Relaxed structures from a DFT study of one He atom in amorphous SiO2 with one OH group to six Si (modelled as Si36O75H6)

They can include metastable forms, forms that only their symmetry keeps from distorting, and reference structures, such as a clean host or a free molecule. Many lattices were held, and may come from another functional. Learned potentials proposed many of the starting structures, and made any amorphous part.

A cell of the film with one added He (6 H, 1 He, 75 O and 36 Si atoms), relaxed in r2SCAN+rVV10:
118
Lattice="12.1212 -0.1404 -0.359 -0.1419 11.7578 -0.3131 -0.3611 -0.3112 11.8695" pbc="T T T"
O 7.956 0.912 -0.174
O 9.268 9.608 -0.201
O 0.417 0.035 0.02
Si 1.928 0.576 0.196
Si 7.61 4.341 0.203
O 10.506 1.406 0.275
O 8.801 3.328 0.594
O 7.939 5.873 0.571
O 1.772 2.087 0.738
Si 9.001 1.727 0.752
Si 2.221 3.628 0.755
O 6.28 3.785 0.914
O 2.531 11.338 0.928
O 3.452 7.664 1.174
O 3.721 3.615 1.331
Si 9.753 9.27 1.302
O 11.369 9.273 1.342
O 1.281 4.592 1.653
O 9.354 7.767 1.74
Si 5.096 4.18 1.918
Si 8.028 6.856 1.86
O 6.818 7.948 1.893
O 5.027 5.778 2.034
O 8.855 1.246 2.281
O 0.445 7.072 2.256
O 9.126 10.375 2.295
Si 3.962 6.901 2.501
Si 2.107 10.946 2.455
Si 0.225 8.611 2.707
O 1.631 9.41 2.656
Si 1.207 5.746 2.789
O 5.768 10.221 2.79
O 1.028 0.179 3.134
O 8.056 5.859 3.132
O 2.708 6.192 3.235
Si 6.131 8.692 3.153
Si 9.285 0.074 3.322
O 5.417 3.537 3.346
O 3.352 11.146 3.44
O 4.743 7.91 3.495
O 5.609 0.955 3.777
O 11.668 8.5 3.82
Si 4.922 11.206 3.763
O 10.783 0.328 3.881
O 0.344 2.542 4.066
O 0.405 5.169 4.06
H 7.987 6.143 4.051
Si 0.194 0.949 4.266
O 3.312 2.3 4.258
Si 4.934 2.345 4.293
H 7.472 0.654 4.44
O 7.15 8.674 4.403
O 8.252 0.089 4.565
H 2.858 1.869 4.997
Si 0.226 3.868 4.984
O 10.861 3.682 5.288
Si 11.165 8.694 5.332
O 5.059 10.82 5.325
O 9.575 9.045 5.404
O 0.861 0.594 5.706
Si 8.037 8.657 5.738
O 5.497 2.603 5.776
H 5.919 10.705 5.754
O 1.346 3.927 6.154
O 11.442 7.331 6.156
O 7.967 7.118 6.257
O -0.095 10.015 6.363
O 4.712 5.011 6.692
Si 0.392 11.499 6.729
Si 10.382 4.007 6.795
O 8.931 4.722 6.808
O 7.361 9.661 6.839
Si 4.862 3.428 7.003
He 7.876 1.368 7.093
H 5.339 5.613 7.118
O 3.382 2.798 7.31
O 11.502 5.018 7.421
O 11.463 0.309 7.522
Si 8.462 6.146 7.457
Si 1.941 3.503 7.594
Si 11.314 6.61 7.599
O 1.745 11.522 7.619
O 10.374 2.69 7.722
O 9.788 6.799 8.145
O 5.881 3.189 8.229
Si 11.558 1.738 8.277
O 0.895 2.502 8.317
O 7.206 5.979 8.449
Si 7.191 9.78 8.459
O 2.247 4.708 8.642
O 3.545 10.205 8.946
O 7.049 11.339 8.935
O 0.281 7.304 8.994
O 5.855 9.018 8.992
O 8.49 9.055 9.098
Si 2.103 10.899 9.061
H 7.234 5.346 9.189
O 0.923 9.833 9.354
Si 5.654 3.125 9.814
O 11.374 1.519 9.863
Si 4.684 9.634 9.941
O 9.858 11.042 9.898
Si 2.861 4.662 10.138
Si 0.349 8.513 10.068
O 4.268 3.856 10.186
O 10.952 8.631 10.183
Si 9.581 9.479 10.21
O 5.662 1.577 10.261
O 6.918 3.944 10.47
O 2.285 0.214 10.604
Si 6.493 0.231 10.585
O 3.107 6.158 10.667
O 5.328 10.85 10.815
Si 10.92 0.392 10.927
O 4.018 8.563 10.929
O 1.829 3.895 11.115
O 1.377 8.089 11.241
Si 2.893 7.54 11.464

A cell of the film with one added He (6 H, 1 He, 75 O and 36 Si atoms), relaxed in r2SCAN+rVV10:
118
Lattice="12.1212 -0.1404 -0.359 -0.1419 11.7578 -0.3131 -0.3611 -0.3112 11.8695" pbc="T T T"
O 7.959 0.914 -0.181
O 9.268 9.613 -0.199
O 0.416 0.036 0.018
Si 1.928 0.578 0.194
Si 7.609 4.339 0.207
O 10.507 1.408 0.274
O 8.799 3.326 0.598
O 7.937 5.871 0.573
O 1.77 2.088 0.736
Si 9.001 1.725 0.75
Si 2.219 3.63 0.753
O 6.279 3.783 0.919
O 2.531 11.34 0.927
O 3.453 7.667 1.172
O 3.719 3.616 1.329
Si 9.752 9.271 1.303
O 11.368 9.275 1.343
O 1.279 4.593 1.651
O 9.354 7.767 1.737
Si 5.093 4.181 1.919
Si 8.027 6.857 1.859
O 6.817 7.95 1.89
O 5.026 5.779 2.032
O 8.851 1.238 2.277
O 0.444 7.073 2.254
O 9.124 10.371 2.301
Si 3.962 6.903 2.498
Si 2.106 10.947 2.454
Si 0.225 8.612 2.706
O 1.631 9.411 2.654
Si 1.206 5.747 2.787
O 5.768 10.223 2.789
O 1.027 0.18 3.133
O 8.055 5.863 3.133
O 2.708 6.195 3.232
Si 6.132 8.694 3.152
Si 9.283 0.073 3.324
O 5.406 3.54 3.349
O 3.351 11.146 3.438
O 4.743 7.912 3.493
O 5.607 0.956 3.775
O 11.671 8.499 3.82
Si 4.922 11.207 3.762
O 10.782 0.331 3.88
O 0.344 2.544 4.066
O 0.405 5.171 4.059
H 7.986 6.15 4.052
Si 0.193 0.951 4.264
O 3.307 2.295 4.262
Si 4.93 2.344 4.294
H 7.472 0.655 4.445
He 8.133 3.188 4.377
O 7.152 8.673 4.401
O 8.254 0.093 4.571
H 2.856 1.864 5.001
Si 0.229 3.871 4.984
O 10.865 3.686 5.29
Si 11.166 8.692 5.332
O 5.059 10.819 5.323
O 9.577 9.042 5.403
O 0.86 0.593 5.705
Si 8.038 8.657 5.736
O 5.494 2.6 5.778
H 5.919 10.704 5.752
O 1.351 3.931 6.152
O 11.443 7.329 6.156
O 7.965 7.118 6.257
O -0.094 10.013 6.364
O 4.712 5.007 6.695
Si 0.391 11.498 6.728
Si 10.382 4.008 6.796
O 8.932 4.725 6.808
O 7.362 9.662 6.836
Si 4.862 3.425 7.006
H 5.34 5.61 7.12
O 3.381 2.797 7.314
O 11.501 5.016 7.427
O 11.462 0.307 7.521
Si 8.462 6.148 7.457
Si 1.94 3.504 7.593
Si 11.314 6.61 7.601
O 10.367 2.686 7.718
O 1.886 -0.234 7.931
O 9.788 6.802 8.144
O 5.884 3.185 8.23
Si 11.554 1.738 8.274
O 0.889 2.505 8.312
O 7.207 5.98 8.451
Si 7.191 9.784 8.455
O 2.245 4.709 8.641
O 3.544 10.206 8.944
O 7.047 11.345 8.927
O 0.28 7.306 8.995
O 5.855 9.021 8.987
O 8.488 9.059 9.099
Si 2.102 10.901 9.06
H 7.236 5.348 9.191
O 0.922 9.835 9.352
Si 5.654 3.125 9.814
O 11.373 1.521 9.86
Si 4.684 9.635 9.938
O 9.857 11.045 9.897
Si 2.861 4.664 10.136
Si 0.348 8.516 10.068
O 4.269 3.859 10.184
O 10.95 8.634 10.183
Si 9.58 9.483 10.211
O 5.658 1.578 10.263
O 6.917 3.943 10.473
O 2.285 0.215 10.603
Si 6.493 0.233 10.581
O 3.106 6.159 10.666
O 5.331 10.85 10.811
Si 10.919 0.395 10.926
O 4.019 8.564 10.925
O 1.828 3.896 11.113
O 1.377 8.093 11.241
Si 2.892 7.542 11.462

A cell of the film with one added He (6 H, 1 He, 75 O and 36 Si atoms), relaxed in r2SCAN+rVV10:
118
Lattice="12.1212 -0.1404 -0.359 -0.1419 11.7578 -0.3131 -0.3611 -0.3112 11.8695" pbc="T T T"
O 7.945 0.899 -0.186
O 9.259 9.605 -0.2
O 0.404 0.02 0.014
Si 1.916 0.558 0.193
Si 7.606 4.325 0.189
O 10.493 1.384 0.277
O 8.794 3.312 0.587
O 7.932 5.859 0.554
Si 8.987 1.71 0.747
O 1.764 2.068 0.737
Si 2.217 3.609 0.752
O 6.272 3.773 0.896
O 2.516 11.317 0.926
O 3.438 7.644 1.17
O 3.717 3.593 1.328
Si 9.741 9.259 1.302
O 11.357 9.257 1.344
O 1.276 4.575 1.647
O 9.341 7.753 1.731
Si 8.016 6.839 1.845
Si 5.093 4.163 1.907
O 6.805 7.93 1.883
O 5.017 5.759 2.026
O 8.832 1.227 2.275
O 0.436 7.054 2.253
O 9.111 10.358 2.3
Si 3.952 6.882 2.495
Si 2.093 10.928 2.454
Si 0.214 8.592 2.706
O 1.62 9.392 2.657
Si 1.199 5.727 2.785
O 5.753 10.203 2.78
O 1.013 0.16 3.133
O 8.043 5.838 3.114
Si 6.12 8.675 3.144
O 2.7 6.172 3.232
Si 9.267 0.061 3.321
O 5.425 3.518 3.333
O 3.339 11.132 3.437
O 4.733 7.891 3.488
O 5.598 0.936 3.767
O 11.658 8.479 3.82
Si 4.91 11.188 3.755
O 10.767 0.319 3.874
H 7.974 6.121 4.034
O 0.336 2.525 4.063
O 0.393 5.15 4.053
O 3.305 2.296 4.234
Si 0.18 0.933 4.263
Si 4.927 2.33 4.278
H 7.457 0.641 4.443
O 7.14 8.659 4.393
O 8.24 0.081 4.569
H 2.846 1.87 4.971
Si 0.216 3.852 4.981
O 10.852 3.664 5.286
Si 11.152 8.674 5.331
O 5.051 10.801 5.316
O 9.562 9.022 5.401
O 0.841 0.577 5.706
Si 8.023 8.637 5.73
H 5.911 10.69 5.745
O 5.482 2.583 5.765
O 1.337 3.913 6.15
O 7.947 7.097 6.245
O 11.434 7.312 6.155
O -0.112 9.998 6.364
O 4.7 4.988 6.692
Si 0.374 11.482 6.729
Si 10.367 3.988 6.792
O 8.917 4.705 6.798
O 7.348 9.638 6.835
Si 4.849 3.404 6.996
H 5.33 5.587 7.119
O 3.367 2.776 7.304
O 11.485 4.998 7.422
Si 8.445 6.128 7.446
O 11.447 0.292 7.525
Si 1.928 3.485 7.59
Si 11.298 6.592 7.597
O 1.728 11.507 7.618
O 10.351 2.67 7.718
O 9.769 6.787 8.132
O 5.873 3.16 8.217
Si 11.539 1.724 8.276
O 0.874 2.49 8.312
O 7.19 5.959 8.439
Si 7.177 9.763 8.454
O 2.238 4.689 8.637
O 3.531 10.187 8.94
O 7.034 11.324 8.923
O 0.261 7.284 8.997
O 5.841 9.001 8.988
O 8.474 9.041 9.1
Si 2.089 10.88 9.058
H 7.225 5.329 9.181
O 0.91 9.813 9.349
Si 5.649 3.107 9.802
O 11.356 1.511 9.863
Si 4.67 9.618 9.936
O 9.847 11.03 9.89
Si 2.856 4.646 10.132
Si 0.333 8.496 10.067
O 4.269 3.849 10.175
O 10.936 8.617 10.183
Si 9.567 9.469 10.209
O 5.646 1.561 10.255
He 10.328 4.86 10.423
O 6.919 3.922 10.455
O 2.274 0.194 10.602
Si 6.48 0.216 10.576
O 3.095 6.143 10.66
O 5.317 10.834 10.808
Si 10.906 0.379 10.925
O 4.002 8.549 10.926
O 1.829 3.873 11.111
O 1.362 8.073 11.24
Si 2.879 7.524 11.46

A cell of the film with one added He (6 H, 1 He, 75 O and 36 Si atoms), relaxed in r2SCAN+rVV10:
118
Lattice="12.1212 -0.1404 -0.359 -0.1419 11.7578 -0.3131 -0.3611 -0.3112 11.8695" pbc="T T T"
O 7.954 0.899 -0.152
O 9.275 9.629 -0.194
O 0.417 0.047 0.015
Si 1.931 0.582 0.191
Si 7.603 4.351 0.213
O 10.506 1.422 0.258
O 8.794 3.33 0.58
O 7.941 5.878 0.589
O 1.781 2.092 0.735
Si 9.004 1.732 0.751
Si 2.218 3.637 0.753
O 6.283 3.787 0.936
O 2.53 11.34 0.923
O 3.454 7.671 1.176
O 3.719 3.636 1.325
Si 9.755 9.287 1.31
O 11.371 9.288 1.349
O 1.278 4.596 1.655
O 9.357 7.782 1.742
Si 5.091 4.191 1.927
Si 8.034 6.867 1.872
O 6.822 7.957 1.902
O 5.033 5.79 2.041
O 0.452 7.082 2.246
O 8.878 1.263 2.286
O 9.128 10.389 2.305
Si 3.966 6.913 2.504
Si 2.109 10.954 2.452
Si 0.227 8.618 2.707
O 1.631 9.42 2.663
Si 1.21 5.756 2.784
O 5.777 10.233 2.795
O 1.033 0.193 3.128
O 8.068 5.878 3.15
O 2.711 6.2 3.233
Si 6.134 8.704 3.16
Si 9.295 0.09 3.331
O 5.395 3.551 3.358
O 3.356 11.156 3.432
O 4.743 7.924 3.498
O 5.613 0.967 3.782
O 11.668 8.489 3.82
Si 4.925 11.217 3.763
O 10.794 0.334 3.892
O 0.345 2.553 4.069
O 0.408 5.185 4.056
H 7.999 6.166 4.068
Si 0.204 0.959 4.266
O 3.311 2.293 4.285
Si 4.933 2.351 4.306
H 7.476 0.67 4.443
O 7.153 8.685 4.411
O 8.263 0.116 4.575
H 2.866 1.853 5.023
Si 0.227 3.885 4.98
O 10.858 3.714 5.274
Si 11.17 8.694 5.332
O 5.056 10.829 5.326
O 9.582 9.053 5.409
O 0.88 0.598 5.702
Si 8.044 8.664 5.743
O 5.51 2.613 5.783
H 5.915 10.717 5.757
O 1.343 3.942 6.154
O 11.441 7.334 6.163
O 7.976 7.122 6.256
O -0.078 10.014 6.351
O 4.733 5.022 6.709
Si 0.408 11.496 6.721
Si 10.386 4.014 6.787
O 8.931 4.721 6.819
O 7.368 9.665 6.847
Si 4.873 3.438 7.01
H 5.365 5.618 7.138
O 3.388 2.815 7.304
O 11.501 5.02 7.427
O 11.479 0.302 7.517
Si 8.463 6.15 7.46
Si 1.945 3.514 7.589
Si 11.313 6.613 7.606
O 1.76 11.518 7.613
O 10.391 2.678 7.687
O 5.885 3.186 8.241
O 9.787 6.803 8.151
Si 11.571 1.736 8.262
O 0.909 2.501 8.309
O 7.201 5.988 8.445
Si 7.196 9.785 8.466
O 2.242 4.718 8.64
O 3.547 10.2 8.949
O 7.051 11.344 8.943
O 0.279 7.307 9.001
O 5.86 9.022 8.996
O 8.493 9.059 9.108
Si 2.107 10.899 9.059
H 7.222 5.363 9.192
O 0.923 9.837 9.35
He 8.545 2.018 9.455
O 11.381 1.525 9.848
Si 5.647 3.13 9.824
Si 4.687 9.635 9.945
O 9.863 11.05 9.89
Si 2.852 4.666 10.137
Si 0.351 8.52 10.071
O 4.25 3.844 10.186
O 10.956 8.639 10.191
Si 9.586 9.49 10.216
O 5.673 1.585 10.28
O 6.89 3.975 10.485
O 2.288 0.217 10.6
Si 6.495 0.232 10.598
O 3.11 6.159 10.67
O 5.325 10.853 10.819
Si 10.923 0.403 10.917
O 4.026 8.561 10.931
O 1.814 3.906 11.114
O 1.383 8.097 11.241
Si 2.896 7.543 11.465

A cell of the film with one added He (6 H, 1 He, 75 O and 36 Si atoms), relaxed in r2SCAN+rVV10:
118
Lattice="11.6697 0.0801 -0.1627 0.0801 11.7104 -0.3259 -0.1618 -0.3244 12.2447" pbc="T T T"
O 9.538 11.676 -0.373
O 7.98 6.915 -0.186
O 1.988 2.814 -0.08
Si 1.956 4.406 0.162
O 1.609 8.524 0.173
Si 1.677 1.272 0.259
O 0.105 1.041 0.362
Si 5.334 2.57 0.48
O 9.567 2.527 0.565
O 4.829 1.039 0.743
O 6.928 2.646 0.679
Si 10.287 1.077 0.799
Si 8.264 7.067 1.39
O 4.598 3.523 1.545
O 2.372 0.815 1.653
O 2.21 4.714 1.726
O 9.669 6.305 1.729
Si 1.279 8.589 1.763
O 4.254 10.617 1.845
Si 3.924 0.477 1.986
O 8.455 8.582 1.98
O 0.322 9.87 2.016
O 0.527 7.194 2.141
O 6.995 6.396 2.17
O 10.329 0.779 2.383
Si 3.644 4.478 2.438
O 4.39 5.88 2.596
O 5.253 8.338 2.633
Si 10.886 6.729 2.736
O 2.634 8.71 2.65
H 0.403 10.419 2.808
Si 4.073 9.402 2.901
Si 5.644 6.805 2.965
O 4.314 1.231 3.34
Si 9.002 8.816 3.504
O 11.256 5.43 3.606
O 10.342 7.923 3.699
O 3.365 3.716 3.825
Si 10.724 1.275 3.863
O 11.074 2.852 3.853
O 9.284 10.344 3.891
Si 3.835 2.3 4.439
O 4.199 9.947 4.428
O 0.396 0.371 4.496
O 7.902 8.275 4.54
Si 10.731 4.256 4.56
O 5.886 6.619 4.559
O 7.058 -0.027 4.932
O 9.529 1.039 4.929
O 9.134 4.357 4.9
Si 8.69 11.443 4.937
He 2.253 6.827 5.026
O 2.599 1.699 5.269
O 5.148 2.536 5.322
Si 6.997 7.358 5.478
H 6.354 0.075 5.585
Si 1.459 0.651 5.702
O 2.228 10.958 5.809
Si 3.761 10.415 5.912
O 11.5 4.383 5.986
O 7.856 6.239 6.245
Si 8.329 4.706 6.272
O 7.101 3.718 6.548
O 6.321 8.328 6.549
O 8.894 11.003 6.491
Si 5.557 3.292 6.674
O 4.619 -0.05 6.761
O 4.584 4.58 6.828
O 0.676 1.338 6.921
O 3.938 9.222 6.994
O 9.36 4.587 7.527
Si 10.984 4.586 7.505
Si 5.167 8.38 7.664
O 11.113 10.307 7.721
Si 9.802 11.258 7.803
O 5.377 2.225 7.88
O 2.388 5.746 7.874
O 1.08 8.129 7.883
Si 3.978 5.473 8.03
O 10.156 1.114 8.139
O 11.494 5.958 8.146
O 4.679 6.911 8.079
Si 4.783 0.761 8.188
Si -0.044 1.691 8.314
O 11.516 3.36 8.408
Si 1.228 6.65 8.541
Si 0.647 9.485 8.666
O 1.933 10.462 8.727
O 3.358 0.876 8.95
O 5.818 9.056 8.964
O 5.802 -0.044 9.132
H 8.213 5.598 9.061
O 9.042 10.966 9.187
O 4.261 4.582 9.335
O 0.816 1.125 9.54
O 7.389 5.781 9.534
Si 2.122 0.186 9.727
Si 5.814 10.402 9.84
O 1.46 6.855 10.134
O 0.209 9.131 10.191
O 4.443 10.33 10.674
O 7.983 1.387 10.778
O 7.089 10.593 10.815
Si 8.326 -0.212 10.899
Si 4.432 4.337 10.902
Si 7.257 5.408 11.098
Si 0.565 7.83 11.108
O 4.771 2.765 11.232
H -0.059 4.285 11.192
O 2.225 0.084 11.336
O 8.078 4.022 11.391
O 5.678 5.217 11.448
O 10.815 7.251 11.36
H 4.302 11.003 11.353
O 3.037 4.74 11.604
H 10.888 6.414 11.846
Si 8.06 2.514 11.957
O 0.345 4.673 11.98

A cell of the film with one added He (6 H, 1 He, 75 O and 36 Si atoms), relaxed in r2SCAN+rVV10:
118
Lattice="11.6697 0.0801 -0.1627 0.0801 11.7104 -0.3259 -0.1618 -0.3244 12.2447" pbc="T T T"
O 9.518 11.693 -0.381
He 4.453 8.015 -0.269
O 7.953 6.917 -0.186
O 1.969 2.799 -0.01
Si 1.935 4.395 0.188
O 1.606 8.564 0.165
Si 1.679 1.244 0.271
O 0.104 1.014 0.365
Si 5.336 2.572 0.473
O 9.596 2.556 0.498
O 6.936 2.632 0.65
O 4.828 1.042 0.736
Si 10.28 1.087 0.781
Si 8.272 7.067 1.384
O 4.628 3.527 1.552
O 2.377 0.754 1.65
O 2.244 4.723 1.74
O 9.688 6.312 1.694
Si 1.294 8.607 1.759
O 4.305 10.606 1.836
Si 3.939 0.459 1.981
O 8.458 8.582 1.975
O 0.34 9.883 2.042
O 0.546 7.209 2.133
O 7.025 6.384 2.189
O 10.297 0.821 2.369
Si 3.673 4.477 2.449
O 4.42 5.876 2.615
O 5.284 8.33 2.639
O 2.661 8.712 2.629
Si 10.9 6.737 2.711
H 0.44 10.438 2.829
Si 4.103 9.394 2.892
Si 5.673 6.8 2.982
O 4.319 1.224 3.33
Si 9.011 8.819 3.497
O 11.26 5.429 3.57
O 10.347 7.919 3.683
O 3.388 3.71 3.832
Si 10.717 1.289 3.854
O 11.074 2.863 3.857
O 9.299 10.348 3.879
Si 3.845 2.287 4.437
O 4.216 9.944 4.418
O 0.391 0.374 4.465
O 7.918 8.287 4.545
Si 10.733 4.277 4.551
O 5.909 6.624 4.577
O 7.063 -0.043 4.91
O 9.528 1.044 4.924
O 9.135 4.379 4.89
Si 8.695 11.442 4.925
O 2.598 1.689 5.253
O 5.158 2.514 5.324
Si 7.018 7.373 5.492
H 6.359 0.089 5.558
Si 1.456 0.64 5.677
O 2.225 10.943 5.774
Si 3.762 10.413 5.896
O 11.503 4.427 5.97
Si 8.337 4.719 6.27
O 7.877 6.258 6.263
O 7.098 3.739 6.532
O 8.897 11.006 6.48
O 6.339 8.348 6.558
O 4.606 -0.043 6.746
Si 5.562 3.288 6.668
O 4.568 4.557 6.824
O 0.67 1.314 6.899
O 3.941 9.221 6.979
O 9.367 4.581 7.521
Si 10.991 4.597 7.498
Si 5.166 8.377 7.655
O 11.121 10.314 7.703
Si 9.809 11.262 7.79
O 5.399 2.219 7.876
O 2.383 5.752 7.864
O 1.085 8.134 7.878
Si 3.969 5.467 8.017
O 4.684 6.9 8.043
O 10.159 1.118 8.132
O 11.492 5.971 8.147
Si 4.789 0.758 8.174
Si -0.039 1.692 8.292
O 11.537 3.358 8.362
Si 1.227 6.656 8.541
Si 0.655 9.495 8.652
O 1.944 10.47 8.711
O 3.371 0.884 8.948
O 5.789 9.037 8.978
O 5.81 -0.065 9.1
H 8.176 5.661 9.072
O 9.051 10.963 9.175
O 4.249 4.592 9.334
O 0.822 1.129 9.52
O 7.337 5.797 9.534
Si 2.128 0.194 9.714
Si 5.808 10.399 9.828
O 1.479 6.879 10.131
O 0.213 9.154 10.179
O 7.98 1.391 10.743
O 4.443 10.366 10.671
O 7.089 10.592 10.795
Si 8.322 -0.209 10.877
Si 4.393 4.339 10.901
Si 7.219 5.417 11.098
Si 0.574 7.854 11.096
O 4.742 2.769 11.235
O 2.224 0.094 11.323
O 10.84 7.243 11.344
H 4.329 11.05 11.346
O 8.059 4.034 11.372
O 5.644 5.211 11.46
O 2.979 4.732 11.582
H 10.955 6.35 11.71
Si 8.056 2.519 11.918
H 11.251 4.069 11.895
O 0.306 4.63 12.007

A cell of the film with one added He (6 H, 1 He, 75 O and 36 Si atoms), relaxed in r2SCAN+rVV10:
118
Lattice="11.6697 0.0801 -0.1627 0.0801 11.7104 -0.3259 -0.1618 -0.3244 12.2447" pbc="T T T"
O 9.54 11.672 -0.377
O 7.978 6.912 -0.187
O 1.988 2.813 -0.081
Si 1.955 4.405 0.161
O 1.615 8.52 0.173
Si 1.675 1.271 0.259
O 0.102 1.042 0.36
Si 5.33 2.568 0.476
O 9.563 2.524 0.566
O 4.821 1.038 0.738
O 6.924 2.639 0.677
Si 10.285 1.075 0.797
Si 8.263 7.064 1.389
O 4.598 3.523 1.542
O 2.367 0.814 1.653
O 2.21 4.714 1.724
O 9.669 6.302 1.727
He 7.329 11.407 1.731
Si 1.283 8.585 1.762
O 4.248 10.615 1.843
Si 3.92 0.476 1.984
O 8.454 8.579 1.978
O 0.328 9.867 2.014
O 0.527 7.191 2.137
O 6.994 6.393 2.171
O 10.327 0.775 2.381
Si 3.644 4.478 2.436
O 4.388 5.88 2.596
O 5.255 8.339 2.63
Si 10.886 6.727 2.734
O 2.635 8.703 2.653
H 0.408 10.417 2.806
Si 4.073 9.4 2.9
Si 5.643 6.805 2.964
O 4.315 1.229 3.336
Si 9.002 8.814 3.502
O 11.256 5.429 3.604
O 10.343 7.923 3.695
O 11.071 2.849 3.849
O 3.366 3.714 3.823
Si 10.721 1.273 3.861
O 9.277 10.344 3.888
Si 3.835 2.298 4.436
O 4.201 9.948 4.426
O 0.393 0.368 4.495
O 7.904 8.271 4.54
Si 10.73 4.255 4.557
O 5.883 6.621 4.559
O 7.054 -0.026 4.943
O 9.526 1.037 4.928
O 9.133 4.356 4.898
Si 8.688 11.441 4.937
O 2.597 1.696 5.264
O 5.147 2.533 5.321
Si 6.996 7.357 5.478
H 6.353 0.07 5.601
Si 1.458 0.649 5.7
O 2.227 10.956 5.806
Si 3.761 10.415 5.91
O 11.499 4.379 5.983
O 7.852 6.236 6.245
Si 8.329 4.704 6.271
O 7.102 3.714 6.546
O 6.325 8.33 6.549
O 8.898 10.998 6.49
Si 5.557 3.289 6.672
O 4.617 -0.05 6.762
O 4.585 4.577 6.825
O 0.677 1.337 6.92
O 3.938 9.22 6.99
O 9.36 4.587 7.526
Si 10.984 4.584 7.502
Si 5.168 8.379 7.662
O 11.116 10.306 7.721
Si 9.804 11.255 7.802
O 5.377 2.224 7.879
O 2.389 5.748 7.865
O 1.081 8.129 7.88
Si 3.978 5.472 8.025
O 10.156 1.112 8.137
O 11.496 5.956 8.143
O 4.681 6.91 8.075
Si 4.782 0.76 8.188
Si -0.044 1.69 8.312
O 11.516 3.359 8.406
Si 1.229 6.65 8.537
Si 0.651 9.485 8.665
O 1.937 10.462 8.724
O 3.358 0.878 8.952
O 5.816 9.054 8.964
O 5.8 -0.046 9.132
H 8.212 5.594 9.06
O 9.042 10.963 9.185
O 4.257 4.582 9.332
O 0.815 1.123 9.539
O 7.388 5.778 9.533
Si 2.122 0.186 9.727
Si 5.812 10.4 9.84
O 1.464 6.853 10.13
O 0.216 9.13 10.19
O 4.443 10.327 10.676
O 7.982 1.384 10.776
O 7.09 10.59 10.813
Si 8.326 -0.215 10.897
Si 4.429 4.336 10.899
Si 7.254 5.405 11.097
Si 0.571 7.829 11.106
O 4.768 2.764 11.228
H -0.058 4.286 11.188
O 2.222 0.082 11.336
O 8.074 4.019 11.391
O 5.675 5.216 11.445
O 10.821 7.25 11.357
H 4.302 11.002 11.354
O 3.034 4.739 11.601
H 10.893 6.414 11.844
Si 8.056 2.51 11.956
O 0.343 4.67 11.979

A cell of the film with one added He (6 H, 1 He, 75 O and 36 Si atoms), relaxed in r2SCAN+rVV10:
118
Lattice="11.6697 0.0801 -0.1627 0.0801 11.7104 -0.3259 -0.1618 -0.3244 12.2447" pbc="T T T"
O 9.516 11.695 -0.382
O 7.957 6.926 -0.197
O 1.97 2.799 -0.02
Si 1.933 4.393 0.192
O 1.626 8.555 0.168
Si 1.681 1.245 0.264
O 0.106 1.014 0.355
Si 5.336 2.574 0.481
O 9.596 2.557 0.504
O 4.828 1.045 0.74
O 6.936 2.636 0.665
Si 10.283 1.087 0.779
Si 8.272 7.074 1.374
O 2.376 0.757 1.645
O 4.623 3.526 1.56
O 2.234 4.709 1.748
O 9.686 6.317 1.689
Si 1.299 8.606 1.759
O 4.3 10.613 1.845
Si 3.938 0.466 1.984
O 8.458 8.587 1.968
O 0.34 9.883 2.029
O 0.548 7.209 2.132
O 7.019 6.39 2.172
O 10.309 0.818 2.367
Si 3.668 4.478 2.454
O 4.41 5.882 2.602
O 5.278 8.333 2.629
O 2.656 8.72 2.643
Si 10.898 6.739 2.707
H 0.44 10.441 2.812
Si 4.101 9.399 2.898
Si 5.668 6.803 2.967
O 4.308 1.232 3.336
Si 9.009 8.82 3.492
O 11.254 5.428 3.564
O 10.346 7.921 3.678
O 3.392 3.721 3.844
Si 10.725 1.287 3.852
O 11.082 2.861 3.855
O 9.294 10.348 3.878
Si 3.842 2.295 4.446
O 4.228 9.941 4.427
O 0.399 0.373 4.467
Si 10.735 4.275 4.546
O 7.914 8.284 4.536
O 5.905 6.619 4.561
O 7.065 -0.032 4.91
O 9.535 1.042 4.921
O 9.137 4.367 4.887
Si 8.696 11.445 4.924
O 2.595 1.699 5.265
O 5.156 2.514 5.334
Si 7.013 7.366 5.478
H 6.363 0.099 5.561
Si 1.459 0.639 5.683
O 2.235 10.944 5.775
Si 3.771 10.412 5.904
O 11.505 4.431 5.965
O 7.872 6.249 6.246
Si 8.338 4.713 6.265
O 7.105 3.729 6.536
O 6.334 8.338 6.545
O 8.894 11.007 6.479
Si 5.566 3.287 6.677
O 4.613 -0.045 6.759
O 4.581 4.564 6.834
O 0.666 1.301 6.906
O 3.946 9.222 6.99
O 9.369 4.59 7.517
Si 10.994 4.601 7.493
Si 5.176 8.377 7.658
O 11.108 10.316 7.718
Si 9.797 11.265 7.795
O 5.4 2.221 7.886
O 2.391 5.764 7.855
O 1.079 8.141 7.878
Si 3.975 5.474 8.024
O 10.147 1.122 8.133
O 11.499 5.971 8.144
O 4.693 6.905 8.062
Si 4.78 0.764 8.185
Si -0.049 1.692 8.293
O 11.535 3.359 8.355
He 8.986 8.076 8.419
Si 1.232 6.661 8.536
Si 0.651 9.5 8.656
O 1.936 10.481 8.702
O 3.352 0.901 8.939
O 5.825 9.046 8.964
O 5.779 -0.053 9.139
H 8.174 5.634 9.069
O 9.03 10.973 9.176
O 4.237 4.594 9.342
O 0.805 1.133 9.53
O 7.335 5.78 9.529
Si 2.116 0.204 9.708
Si 5.801 10.39 9.842
O 1.487 6.879 10.126
O 0.228 9.158 10.189
O 4.431 10.292 10.673
O 7.969 1.397 10.753
O 7.079 10.597 10.812
Si 8.309 -0.204 10.884
Si 4.391 4.348 10.91
Si 7.216 5.42 11.098
Si 0.59 7.854 11.098
O 4.746 2.78 11.244
O 2.233 0.095 11.317
O 10.854 7.246 11.346
H 4.249 10.977 11.329
O 8.052 4.038 11.386
O 5.639 5.229 11.461
O 2.978 4.739 11.596
H 10.965 6.349 11.706
Si 8.053 2.523 11.93
H 11.248 4.069 11.898
O 0.303 4.629 12.01
